Relaxed structures from a DFT study of As on Ga's site at the As core of the 30° Shockley partial in GaAs (F-43m)

They can include metastable forms and reference structures, such as a clean host or a free molecule. Learned potentials proposed many of the starting structures, and made any amorphous part.

The defect in the dipole's cell (As289Ga287), relaxed in r2SCAN:
576
Lattice="21.4436 -19.6645 0.9696 20.3312 19.6645 -0.8532 0 0 16.0337" pbc="T T T"
As 12.495 9.437 -0.382
Ga 28.723 10.222 -0.277
As 17.189 6.136 -0.195
As 24.145 6.122 -0.154
Ga 19.511 6.942 -0.158
Ga 26.452 6.935 -0.204
As 19.49 9.396 -0.168
As 26.425 9.388 -0.205
Ga 14.834 10.228 -0.245
Ga 21.807 10.209 -0.158
As 14.862 12.686 -0.213
Ga 24.209 3.669 -0.1
As 21.815 12.665 -0.12
Ga 17.195 13.492 -0.134
Ga 24.126 13.482 -0.143
As 24.161 15.939 -0.065
Ga 22.017 0.398 0.047
As 17.262 15.946 -0.046
Ga 19.593 16.778 -0.017
As 19.714 -0.42 0.074
Ga 15.204 0.435 0.092
As 17.564 -3.694 0.231
Ga 19.866 -2.871 0.188
Ga 26.86 -2.853 0.233
As 12.928 -0.432 0.16
As 31.646 -3.577 0.39
Ga 12.979 -2.922 0.378
Ga 10.733 -6.311 0.494
Ga 31.625 -6.057 0.485
As 10.756 -3.894 0.502
As 8.396 -7.006 0.608
Ga 6.129 -2.896 0.736
Ga 34.004 -2.804 0.858
As 6.189 -0.416 0.87
Ga 3.934 0.447 0.978
As 41.235 -0.423 1.101
Ga 38.943 0.41 1.162
As 4.219 2.893 1.194
Ga 6.57 3.711 1.24
As 34.166 -0.364 1.28
As 6.633 6.165 1.346
As 11.295 2.974 1.423
Ga 34.489 3.742 1.508
As 34.526 6.183 1.541
Ga 8.974 6.963 1.519
Ga 11.328 10.269 1.602
As 32.189 2.993 1.676
Ga 13.664 3.694 1.735
As 13.672 6.15 1.69
Ga 29.905 6.988 1.675
As 29.889 9.427 1.702
As 9.656 -0.553 1.751
Ga 27.673 3.675 1.849
As 27.617 6.131 1.791
Ga 16.006 6.948 1.791
As 16 9.406 1.773
As 22.964 9.392 1.842
Ga 18.326 10.214 1.833
Ga 25.275 10.209 1.808
As 25.281 12.666 1.842
As 18.415 2.849 1.899
As 25.374 2.855 1.907
Ga 20.73 3.667 1.915
As 20.672 6.121 1.855
Ga 22.986 6.937 1.85
As 18.346 12.67 1.872
Ga 20.666 13.488 1.894
As 23.213 -0.421 2.048
As 30.041 -0.405 1.952
Ga 25.514 0.403 2.007
As 20.722 15.944 1.979
Ga 23.038 16.776 1.965
As 16.259 -0.43 2.142
Ga 18.558 0.4 2.076
As 18.733 -16.792 2.211
Ga 21.043 -15.958 2.174
As 21.043 -3.688 2.199
Ga 16.41 -2.883 2.238
Ga 23.354 -2.87 2.193
As 11.837 0.559 2.161
As 21.108 -13.504 2.252
Ga 16.499 -12.679 2.317
Ga 23.426 -12.682 2.255
As 16.505 -10.231 2.346
As 23.45 -10.225 2.287
Ga 18.812 -9.412 2.298
Ga 25.774 -9.407 2.323
As 18.791 -6.96 2.288
As 25.767 -6.951 2.302
Ga 21.102 -6.141 2.263
As 28.051 -3.671 2.28
Ga 30.374 -2.816 2.316
Ga 14.166 -6.188 2.374
Ga 28.092 -6.125 2.369
As 14.128 -3.741 2.372
Ga 32.171 0.652 2.376
As 30.444 -10.23 2.464
Ga 11.876 -9.454 2.478
As 11.865 -7.013 2.515
As 32.795 -6.922 2.525
Ga 9.638 -2.98 2.461
Ga 7.256 -6.179 2.629
As 7.305 -3.72 2.687
Ga 35.14 -6.144 2.751
As 35.196 -3.688 2.84
Ga 7.508 0.466 2.766
Ga 37.553 -2.889 2.937
As 2.85 -0.422 2.979
Ga 0.561 0.422 3.036
As 37.796 -0.437 3.147
Ga 35.511 0.365 3.245
As 7.788 2.868 3.234
As 35.617 2.853 3.462
Ga 10.176 3.601 3.496
As 10.159 6.086 3.551
Ga 33.377 6.98 3.567
As 12.493 9.415 3.633
Ga 31.08 3.842 3.691
As 31.047 6.256 3.683
Ga 12.486 6.941 3.676
Ga 28.73 10.209 3.726
As 14.854 2.801 3.792
As 28.836 2.86 3.841
As 17.167 6.102 3.809
Ga 19.493 6.924 3.85
Ga 26.456 6.941 3.8
As 19.484 9.383 3.838
As 26.426 9.391 3.801
Ga 14.827 10.223 3.766
Ga 21.803 10.204 3.849
As 14.85 12.685 3.8
As 21.905 2.85 3.927
Ga 17.193 3.638 3.868
Ga 24.208 3.667 3.905
As 24.15 6.121 3.851
As 21.822 12.664 3.885
Ga 17.184 13.489 3.879
Ga 24.137 13.487 3.862
As 24.197 15.948 3.935
Ga 22.052 0.399 4.041
Ga 28.91 0.38 3.977
As 17.242 15.944 3.973
Ga 19.57 16.774 3.996
As 19.758 -0.423 4.069
As 26.623 -0.419 4.055
Ga 14.995 0.338 4.124
As 22.186 -16.782 4.171
Ga 17.579 -15.969 4.233
Ga 24.512 -15.948 4.178
As 17.58 -3.701 4.239
As 24.529 -3.689 4.22
Ga 19.878 -2.874 4.195
Ga 26.847 -2.862 4.25
As 17.641 -13.511 4.304
As 24.584 -13.493 4.261
Ga 19.949 -12.687 4.265
Ga 26.915 -12.675 4.317
As 19.966 -10.23 4.298
As 26.949 -10.214 4.341
Ga 22.281 -9.41 4.289
As 22.265 -6.956 4.275
Ga 17.633 -6.153 4.296
Ga 24.585 -6.141 4.292
As 12.777 -0.711 4.338
As 13.05 -10.251 4.45
Ga 15.353 -9.432 4.365
Ga 29.282 -9.39 4.445
As 15.334 -6.988 4.368
As 29.297 -6.92 4.399
As 31.661 -3.576 4.395
Ga 10.668 -6.18 4.512
Ga 31.63 -6.058 4.492
Ga 13.016 -3.072 4.462
As 8.38 -7.01 4.618
As 10.664 -3.713 4.553
Ga 6.188 -2.896 4.731
As 6.437 -0.431 4.824
Ga 34.044 -2.843 4.851
Ga 4.102 0.421 4.941
Ga 32.256 0.647 4.86
As 41.162 -0.425 5.128
Ga 38.872 0.412 5.203
As 4.249 2.879 5.193
Ga 6.593 3.689 5.249
As 34.382 -0.431 5.276
As 6.645 6.148 5.348
Ga 34.509 3.746 5.487
Ga 8.988 6.936 5.523
As 11.38 2.717 5.625
As 32.226 2.971 5.639
As 34.534 6.186 5.55
Ga 11.327 10.263 5.609
As 13.666 6.097 5.707
Ga 29.897 6.995 5.714
As 29.885 9.431 5.723
Ga 13.697 3.624 5.774
Ga 27.663 3.68 5.827
As 27.61 6.134 5.799
Ga 15.996 6.925 5.797
As 15.994 9.387 5.778
As 22.955 9.382 5.849
Ga 18.321 10.202 5.838
Ga 25.265 10.192 5.817
As 30.24 -0.349 5.946
As 18.411 2.845 5.894
As 25.366 2.855 5.915
Ga 20.725 3.663 5.915
As 20.67 6.116 5.86
Ga 22.983 6.929 5.854
As 25.258 12.642 5.856
As 18.346 12.66 5.875
Ga 20.666 13.484 5.896
Ga 25.475 0.403 6.044
As 20.727 15.941 5.975
Ga 23.043 16.78 5.955
As 16.304 -0.441 6.081
As 23.186 -0.423 6.075
Ga 18.587 0.397 6.051
As 18.718 -16.79 6.223
Ga 21.032 -15.956 6.186
As 21.039 -3.689 6.215
Ga 16.429 -2.892 6.245
Ga 23.349 -2.872 6.205
As 21.101 -13.501 6.262
Ga 16.504 -12.677 6.325
Ga 23.419 -12.674 6.265
As 23.449 -10.218 6.296
Ga 18.811 -9.411 6.311
Ga 25.774 -9.4 6.333
As 18.789 -6.96 6.304
As 25.774 -6.942 6.31
Ga 21.099 -6.141 6.276
As 28.073 -3.651 6.285
Ga 30.401 -2.78 6.315
Ga 11.664 0.307 6.277
As 16.506 -10.231 6.364
Ga 14.191 -6.253 6.414
Ga 28.102 -6.111 6.376
As 14.185 -3.829 6.418
As 30.449 -10.251 6.468
Ga 11.875 -9.465 6.458
As 11.871 -7.029 6.463
As 32.791 -6.926 6.536
Ga 7.228 -6.219 6.645
As 7.231 -3.778 6.727
Ga 9.532 -3.023 6.656
Ga 35.133 -6.145 6.77
As 35.18 -3.687 6.876
As 2.881 -0.417 6.915
Ga 37.532 -2.879 6.957
Ga 0.589 0.42 6.991
Ga 7.369 0.431 6.955
As 37.712 -0.42 7.203
As 9.531 -0.626 7.277
Ga 35.416 0.441 7.335
As 7.757 2.854 7.265
As 35.6 2.898 7.483
Ga 10.157 3.579 7.547
As 10.156 6.069 7.559
Ga 33.37 6.981 7.576
As 12.493 9.407 7.637
Ga 31.082 3.722 7.677
As 31.066 6.174 7.682
Ga 12.485 6.931 7.679
Ga 28.721 10.217 7.738
As 14.936 2.842 7.823
As 28.808 2.884 7.839
As 17.187 6.127 7.819
Ga 26.451 6.932 7.812
As 19.486 9.391 7.848
As 26.423 9.383 7.811
Ga 14.828 10.213 7.771
As 14.859 12.675 7.804
Ga 28.995 0.441 7.911
As 21.898 2.849 7.935
Ga 17.247 3.674 7.882
Ga 24.205 3.668 7.913
As 24.143 6.12 7.861
Ga 19.508 6.937 7.858
Ga 21.803 10.204 7.858
As 21.807 12.659 7.895
Ga 17.191 13.486 7.881
Ga 24.117 13.475 7.872
As 24.144 15.93 7.947
As 26.693 -0.404 8.031
As 17.259 15.941 7.969
Ga 19.59 16.776 7.998
As 19.724 -0.421 8.091
Ga 15.217 0.405 8.084
Ga 22.021 0.398 8.064
As 22.194 -16.784 8.169
Ga 17.578 -15.964 8.249
Ga 24.52 -15.951 8.174
As 24.538 -3.68 8.226
Ga 19.875 -2.871 8.212
Ga 26.857 -2.849 8.248
As 12.98 -0.472 8.205
As 17.638 -13.508 8.318
As 24.586 -13.496 8.259
Ga 19.947 -12.685 8.277
Ga 26.919 -12.686 8.316
As 19.968 -10.229 8.309
As 26.949 -10.222 8.345
Ga 22.282 -9.407 8.298
As 22.27 -6.952 8.284
Ga 17.627 -6.152 8.313
Ga 24.589 -6.133 8.298
As 17.576 -3.697 8.262
Ga 15.348 -9.451 8.394
Ga 29.283 -9.401 8.444
As 15.336 -7.011 8.415
As 29.293 -6.927 8.405
As 31.645 -3.579 8.406
Ga 12.999 -2.934 8.36
As 13.03 -10.236 8.463
Ga 10.735 -6.318 8.508
Ga 31.623 -6.06 8.501
As 10.766 -3.909 8.524
As 8.394 -7.013 8.624
Ga 6.107 -2.902 8.746
Ga 34.004 -2.806 8.875
As 6.147 -0.427 8.879
Ga 3.91 0.445 8.983
As 41.234 -0.426 9.117
Ga 38.942 0.407 9.178
As 4.22 2.889 9.209
As 34.167 -0.366 9.298
Ga 6.579 3.694 9.26
As 6.634 6.152 9.363
Ga 34.489 3.741 9.526
Ga 8.982 6.932 9.526
As 11.42 2.807 9.645
As 34.526 6.182 9.561
Ga 11.327 10.26 9.613
As 32.188 2.992 9.694
As 13.684 6.131 9.714
Ga 29.905 6.991 9.693
As 29.89 9.43 9.718
As 9.59 -0.626 9.802
Ga 13.734 3.673 9.782
As 27.617 6.133 9.808
Ga 16.012 6.945 9.807
As 16 9.402 9.79
Ga 18.326 10.212 9.849
Ga 25.27 10.199 9.824
As 18.424 2.855 9.915
As 25.373 2.857 9.923
Ga 20.736 3.669 9.929
Ga 27.672 3.677 9.865
As 20.674 6.122 9.871
Ga 22.987 6.934 9.867
As 22.96 9.387 9.858
As 18.344 12.668 9.889
As 25.266 12.651 9.857
Ga 20.664 13.486 9.911
As 30.042 -0.403 9.969
Ga 25.514 0.405 10.026
As 20.718 15.942 9.996
Ga 23.033 16.775 9.98
As 16.279 -0.418 10.149
As 23.213 -0.418 10.069
Ga 11.769 0.403 10.116
Ga 18.575 0.407 10.094
As 18.73 -16.794 10.226
Ga 21.039 -15.959 10.188
As 21.048 -3.687 10.223
Ga 23.357 -2.868 10.213
As 21.105 -13.505 10.267
Ga 16.501 -12.686 10.344
Ga 23.422 -12.68 10.268
As 23.447 -10.224 10.301
Ga 18.814 -9.412 10.32
Ga 25.769 -9.404 10.335
As 18.795 -6.959 10.313
As 25.765 -6.948 10.315
Ga 21.104 -6.14 10.284
As 28.049 -3.665 10.292
Ga 16.413 -2.871 10.259
Ga 30.373 -2.814 10.331
As 16.511 -10.24 10.383
Ga 14.16 -6.168 10.405
Ga 28.088 -6.117 10.377
As 14.122 -3.711 10.382
Ga 9.563 -3.013 10.447
Ga 32.172 0.653 10.393
As 30.447 -10.252 10.471
Ga 11.877 -9.451 10.497
As 11.865 -7.008 10.534
As 32.795 -6.928 10.539
Ga 7.237 -6.204 10.641
As 7.257 -3.758 10.698
Ga 35.139 -6.148 10.766
Ga 7.5 0.418 10.762
As 35.197 -3.691 10.856
Ga 37.554 -2.891 10.954
As 2.845 -0.424 10.995
Ga 0.558 0.419 11.054
As 37.798 -0.439 11.166
Ga 35.513 0.363 11.263
As 7.786 2.838 11.251
As 35.618 2.851 11.48
Ga 10.158 3.607 11.558
As 10.154 6.094 11.567
Ga 33.378 6.984 11.586
As 12.494 9.416 11.647
Ga 31.081 3.844 11.708
As 31.048 6.259 11.701
Ga 12.487 6.941 11.688
Ga 28.737 10.22 11.743
As 14.918 2.859 11.839
As 17.186 6.128 11.83
Ga 26.46 6.946 11.818
As 26.431 9.398 11.818
Ga 14.828 10.225 11.782
As 14.851 12.687 11.816
As 21.909 2.854 11.945
As 28.836 2.862 11.858
Ga 17.245 3.673 11.898
Ga 24.212 3.67 11.922
As 24.154 6.124 11.869
Ga 19.509 6.939 11.868
As 19.49 9.394 11.856
Ga 21.808 10.21 11.866
As 21.822 12.668 11.903
Ga 17.185 13.49 11.896
Ga 24.136 13.488 11.878
Ga 28.911 0.382 11.995
As 17.244 15.945 11.992
As 24.191 15.949 11.953
Ga 19.573 16.774 12.015
As 19.756 -0.417 12.095
As 26.624 -0.417 12.073
Ga 15.056 0.418 12.116
Ga 22.053 0.403 12.064
As 22.181 -16.783 12.184
Ga 24.504 -15.947 12.184
As 24.532 -3.688 12.239
Ga 19.879 -2.868 12.216
Ga 17.581 -15.974 12.252
As 17.644 -13.518 12.326
As 24.579 -13.492 12.272
Ga 19.951 -12.689 12.283
Ga 26.907 -12.67 12.322
As 19.969 -10.232 12.317
As 26.946 -10.209 12.348
Ga 22.283 -9.411 12.306
As 22.269 -6.957 12.294
Ga 17.632 -6.143 12.316
Ga 24.587 -6.14 12.309
As 17.578 -3.69 12.26
Ga 26.849 -2.86 12.266
As 12.732 -0.42 12.252
Ga 15.349 -9.415 12.39
Ga 29.275 -9.372 12.434
As 15.328 -6.963 12.395
As 29.294 -6.906 12.402
As 31.662 -3.573 12.409
Ga 12.945 -2.874 12.369
As 13.05 -10.245 12.47
Ga 10.676 -6.148 12.523
Ga 31.631 -6.054 12.502
As 10.646 -3.666 12.539
As 8.387 -6.995 12.631
Ga 6.179 -2.897 12.748
As 6.433 -0.431 12.841
Ga 34.045 -2.842 12.867
Ga 32.257 0.648 12.877
Ga 4.102 0.422 12.956
As 41.168 -0.426 13.151
Ga 38.877 0.409 13.223
As 4.235 2.882 13.2
Ga 6.57 3.701 13.239
As 34.383 -0.431 13.292
As 6.635 6.163 13.35
Ga 34.511 3.747 13.504
Ga 8.957 7.014 13.494
As 34.535 6.186 13.567
Ga 11.327 10.279 13.617
As 11.354 2.84 13.671
As 32.227 2.972 13.656
As 13.672 6.128 13.726
Ga 29.901 7.003 13.731
As 29.889 9.441 13.74
Ga 13.707 3.664 13.799
Ga 27.665 3.683 13.845
As 27.613 6.139 13.817
Ga 16.007 6.942 13.816
As 15.999 9.401 13.797
Ga 25.27 10.197 13.834
As 18.427 2.858 13.924
As 25.368 2.857 13.934
Ga 20.74 3.67 13.938
As 20.677 6.123 13.879
Ga 22.989 6.934 13.872
As 22.961 9.387 13.867
Ga 18.327 10.21 13.857
As 25.263 12.649 13.872
As 18.35 12.667 13.894
Ga 20.671 13.488 13.915
As 30.242 -0.348 13.963
As 20.733 15.945 13.996
Ga 23.051 16.784 13.977
As 16.278 -0.417 14.106
As 23.188 -0.422 14.095
Ga 18.578 0.41 14.073
Ga 25.478 0.404 14.063
As 18.72 -16.793 14.241
Ga 21.033 -15.958 14.202
As 21.041 -3.688 14.232
Ga 23.351 -2.871 14.223
As 21.104 -13.503 14.279
Ga 16.505 -12.676 14.341
Ga 23.421 -12.675 14.28
As 23.452 -10.219 14.312
Ga 18.815 -9.41 14.327
Ga 25.777 -9.398 14.347
As 18.791 -6.958 14.319
As 25.777 -6.941 14.326
Ga 21.102 -6.141 14.292
As 28.076 -3.651 14.3
Ga 16.412 -2.87 14.255
Ga 30.403 -2.779 14.331
Ga 11.592 0.452 14.288
As 16.508 -10.228 14.378
Ga 14.16 -6.151 14.401
Ga 28.104 -6.111 14.389
As 14.115 -3.686 14.367
As 30.436 -10.195 14.459
Ga 11.878 -9.446 14.473
As 11.867 -7.002 14.476
As 32.793 -6.914 14.549
Ga 7.234 -6.213 14.66
As 7.237 -3.769 14.742
Ga 9.535 -3.007 14.656
Ga 35.136 -6.139 14.786
As 35.182 -3.683 14.892
As 2.897 -0.413 14.941
Ga 37.534 -2.877 14.975
Ga 0.6 0.42 15.015
Ga 7.371 0.466 14.963
As 37.713 -0.419 15.221
As 9.537 -0.6 15.265
As 7.727 2.897 15.258
Ga 35.416 0.442 15.352
As 35.602 2.898 15.5
Ga 10.059 3.79 15.492
As 10.118 6.224 15.526
Ga 33.371 6.986 15.59
Ga 31.083 3.724 15.693
As 31.067 6.176 15.698
Ga 12.482 6.971 15.689
As 14.928 2.866 15.847
Ga 28.997 0.441 15.928
As 28.809 2.885 15.855
Ga 17.248 3.685 15.904
As 26.696 -0.407 16.048
As 21.902 2.85 15.958
As 22.195 -16.783 16.187
Ga 24.519 -15.95 16.189
As 24.541 -3.682 16.243
Ga 17.581 -15.964 16.266
As 17.641 -13.508 16.332
As 24.588 -13.495 16.277
Ga 19.95 -12.685 16.293
Ga 26.918 -12.68 16.328
As 19.972 -10.23 16.324
Ga 22.286 -9.409 16.315
As 22.274 -6.954 16.3
Ga 17.623 -6.147 16.322
Ga 24.593 -6.136 16.316
As 26.95 -10.217 16.361
Ga 15.341 -9.426 16.389
As 15.319 -6.976 16.39
As 29.293 -6.919 16.424
As 13.03 -10.23 16.474
Ga 29.28 -9.389 16.462
